Relaxed structures from a DFT study of the aqueous cleavage of the Ge-O bond of GeH2(SiH3)-OH (a cluster model of SiGe) by H3PO4; 3 further explicit waters

They can include metastable forms and fragments. Learned potentials proposed many of the starting structures.

The reactants' complex (1 Ge, 15 H, 8 O, 1 P and 1 Si atoms, singlet), relaxed in B3LYP-D4 in a continuum of water:
26
pbc="F F F"
Si 2.021 2.115 -0.051
Ge -0.091 2.291 1.071
O -1.396 1.817 -0.175
O 0.684 -0.929 -0.428
P -0.67 -1.522 -0.965
O -0.686 -1.129 -2.481
O -0.832 -2.987 -0.781
O -1.834 -0.755 -0.229
O 1.09 -1.436 2.067
O -0.841 1.426 -2.83
O -0.269 -3.782 1.803
H 2.815 1.002 0.519
H 1.803 1.908 -1.502
H 2.758 3.389 0.155
H -0.292 1.308 2.239
H -0.479 3.72 1.493
H -2.219 2.315 -0.038
H 0.862 -1.089 0.566
H -0.715 -0.122 -2.668
H 0.614 -2.306 2.118
H -1.717 0.251 -0.191
H 0.573 -0.821 2.61
H -1.016 1.701 -1.896
H 0.022 1.81 -3.05
H -0.487 -3.605 0.856
H 0.299 -4.567 1.792

The products' complex (1 Ge, 15 H, 8 O, 1 P and 1 Si atoms, singlet), relaxed in B3LYP-D4 in a continuum of water:
26
pbc="F F F"
Si 2.58 0.764 -0.043
Ge 1.7 -1.02 -1.374
O -1.27 -3.492 0.425
O -0.084 -0.592 -1.744
P -1.208 -0.203 -0.732
O -2.241 -1.38 -0.694
O -0.632 0.146 0.609
O -2.054 0.936 -1.385
O -0.392 2.73 1.429
O -1.072 3.294 -1.135
O 0.212 -1.976 2.123
H 2.356 0.517 1.399
H 4.039 0.853 -0.306
H 1.928 2.026 -0.468
H 2.251 -1.111 -2.805
H 1.626 -2.404 -0.711
H -0.683 -3.056 1.098
H -0.669 -3.964 -0.173
H -1.877 -2.247 -0.287
H -1.106 2.936 2.051
H -1.647 1.879 -1.334
H -0.493 1.768 1.225
H -0.261 3.417 -1.652
H -0.776 3.234 -0.188
H -0.167 -1.909 3.013
H -0.061 -1.147 1.66

An intermediate (1 Ge, 15 H, 8 O, 1 P and 1 Si atoms, singlet), relaxed in B3LYP-D4 in a continuum of water:
26
pbc="F F F"
Si 1.807 -1.337 1.383
Ge 1.481 -0.358 -0.769
O 2.869 1.445 0.226
O -2.158 -1.161 -2.063
P -1.169 -1.896 -1.08
O -1.397 -1.518 0.347
O -1.427 -3.435 -1.386
O 0.281 -1.697 -1.561
O -1.507 1.108 1.03
O -2.457 1.368 -1.536
O 0.802 2.542 1.603
H 1.055 -0.587 2.416
H 1.357 -2.75 1.357
H 3.254 -1.299 1.716
H 0.559 0.842 -0.98
H 2.595 -0.496 -1.809
H 3.147 2.055 -0.474
H -1.839 1.905 -2.057
H -1.442 0.131 0.872
H -2.326 -3.744 -1.179
H -2.188 1.219 1.711
H -0.002 1.998 1.422
H -2.124 1.42 -0.605
H -2.278 -0.165 -1.882
H 0.937 2.476 2.561
H 2.169 1.932 0.737

An intermediate (1 Ge, 15 H, 8 O, 1 P and 1 Si atoms, singlet), relaxed in B3LYP-D4 in a continuum of water:
26
pbc="F F F"
Si -1.887 -2.482 1.502
Ge 0.372 -1.866 1.063
O 0.937 -3.859 2.162
O -0.027 -0.114 0.076
P -0.811 -0.006 -1.373
O -1.456 -1.334 -1.564
O 0.374 0.137 -2.423
O -1.64 1.243 -1.327
O -0.33 3.508 -0.812
O 0.862 2.015 1.091
O 1.508 2.523 -2.574
H -1.971 -2.951 2.909
H -2.285 -3.586 0.599
H -2.774 -1.31 1.321
H 1.205 -1.126 2.112
H 1.156 -2.482 -0.094
H 1.845 -4.139 1.957
H 0.36 0.766 0.494
H 0.904 -3.8 3.131
H 0.795 1.051 -2.491
H -0.87 4.309 -0.752
H -0.943 2.749 -1.016
H 1.826 2.069 1.005
H 0.498 2.716 0.492
H 1.452 2.899 -3.466
H 0.9 3.069 -2.02

A reactant or product on its own (1 Ge, 7 H, 4 O, 1 P and 1 Si atoms, singlet), relaxed in B3LYP-D4 in a continuum of water:
14
pbc="F F F"
O -0.764 -0.977 1.5
P -0.835 0.479 1.27
O -2.263 1.013 1.717
O 0.248 1.321 2.08
O -0.632 0.977 -0.179
Ge 0.651 0.527 -1.477
Si 0.91 -1.854 -1.43
H -2.404 1.971 1.613
H 0.33 1.079 3.019
H -0.026 1.104 -2.726
H 1.879 1.352 -1.062
H 1.677 -2.234 -2.643
H 1.657 -2.263 -0.218
H -0.428 -2.491 -1.463
